Relaxed surfaces of FeSbO4 (P2/c)

Miller indices refer to the conventional cell with roughly a = 5.4 Å, b = 5.4 Å, c = 5.7 Å, beta = 118.2°. A slab's termination, or an adsorbate's site, needn't be the most stable one. Unless it was free, the lattice is the bulk crystal's, which may come from another functional.

A (110) slab (8 Fe, 32 O and 8 Sb atoms), relaxed in r2SCAN:
48
Lattice="5.6217 0 0 2.7137 7.2971 0 0 0 27.5375" pbc="T T F"
O 5.514 0.016 7.195
O 6.964 3.648 7.154
O 2.621 1.019 7.85
O 4.054 4.782 7.782
Fe 2.836 3.2 8.006
Sb 4.226 6.679 8.072
O 4.615 2.424 8.53
Fe 5.826 3.975 8.529
O 6.036 6.072 8.682
Sb 4.377 0.504 8.771
O 1.857 3.461 9.632
O 3.201 7.107 9.649
O 3.989 0.641 10.692
O 5.308 4.238 10.759
Sb 1.429 3.597 11.522
Fe 0.067 0.047 11.657
O 1.135 1.668 11.704
O 2.478 5.3 11.707
O 4.559 6.603 12.246
Fe 2.897 0.943 12.313
O 3.205 2.981 12.272
Sb 4.265 4.674 12.407
O 4.595 0.374 13.189
O 6.006 4.018 13.171
O 3.935 4.784 14.349
O 2.524 1.14 14.367
Sb 4.265 0.484 15.13
Fe 5.632 4.215 15.225
O 5.325 2.177 15.265
O 6.684 5.852 15.292
O 1.773 3.49 15.833
O 3.143 7.155 15.83
Fe 2.841 5.111 15.88
Sb 1.479 1.561 16.015
O 3.221 0.92 16.779
O 4.541 4.517 16.846
O 1.051 1.697 17.906
O 2.421 5.348 17.889
Sb 4.152 4.654 18.767
O 5.207 6.383 18.855
Fe 2.704 1.183 19.008
O 3.915 2.734 19.008
Fe 5.693 1.958 19.532
Sb 7.017 5.776 19.466
O 5.909 4.139 19.688
O 4.476 0.376 19.756
O 3.016 5.142 20.342
O 1.566 1.51 20.383

A (011) slab (12 Fe, 48 O and 12 Sb atoms), relaxed in r2SCAN:
72
Lattice="7.8552 0 0 -3.8346 10.3229 0 0 0 25.5374" pbc="T T F"
O 3.664 3.72 7.364
O 1.747 8.882 7.364
O -0.158 0.438 8.002
O -2.075 5.6 8.002
Fe 2.017 4.215 8.153
Fe 0.1 9.376 8.153
O 1.079 2.728 8.423
O -0.838 7.889 8.423
Sb 4.838 4.134 8.826
Sb 2.921 9.295 8.826
O 2.796 0.419 8.881
O 0.878 5.581 8.881
Sb 1.03 1.125 9.449
Sb -0.887 6.286 9.448
O 3.226 4.788 9.644
O 1.308 9.949 9.644
O 4.957 2.451 9.777
O 3.04 7.612 9.777
O -1.594 4.565 10.234
O -3.511 9.727 10.234
Fe 3.986 0.891 10.507
Fe 2.068 6.052 10.507
O -0.165 2.081 10.827
O -2.082 7.242 10.827
O 2.27 1.713 10.981
O 0.353 6.875 10.981
Fe 5.979 2.951 11.487
Fe 4.062 8.112 11.487
O 1.696 4.439 11.821
O -0.221 9.6 11.821
O 5.116 1.301 12.079
O 3.198 6.463 12.079
Sb 1.069 2.598 12.325
Sb -0.848 7.759 12.325
O 4.783 4.098 12.569
O 2.866 9.259 12.569
O -0.621 3.36 12.968
O -2.538 8.521 12.968
Sb 3.093 4.86 13.213
Sb 1.176 10.021 13.213
O 0.964 0.995 13.458
O -0.953 6.156 13.458
O 2.466 3.019 13.717
O 0.549 8.18 13.717
Fe 6.038 4.507 14.05
Fe 4.121 9.668 14.05
O 3.81 0.583 14.556
O 1.892 5.744 14.556
O 6.245 0.215 14.71
O 4.327 5.377 14.71
Fe 2.094 1.406 15.03
Fe 0.177 6.567 15.03
O 5.756 2.892 15.304
O 3.839 8.054 15.304
O -0.795 5.007 15.76
O -2.712 10.168 15.76
O 0.937 2.67 15.893
O -0.981 7.831 15.893
Sb 5.05 1.171 16.089
Sb 3.132 6.333 16.089
O 3.284 1.877 16.657
Sb -0.676 3.324 16.711
O 1.367 7.039 16.657
Sb -2.593 8.485 16.711
O 3.083 4.73 17.115
O 1.166 9.892 17.114
Fe 2.145 3.243 17.384
Fe 0.228 8.404 17.384
O 6.237 1.858 17.536
O 4.32 7.019 17.536
O 0.498 3.737 18.174
O -1.419 8.899 18.174
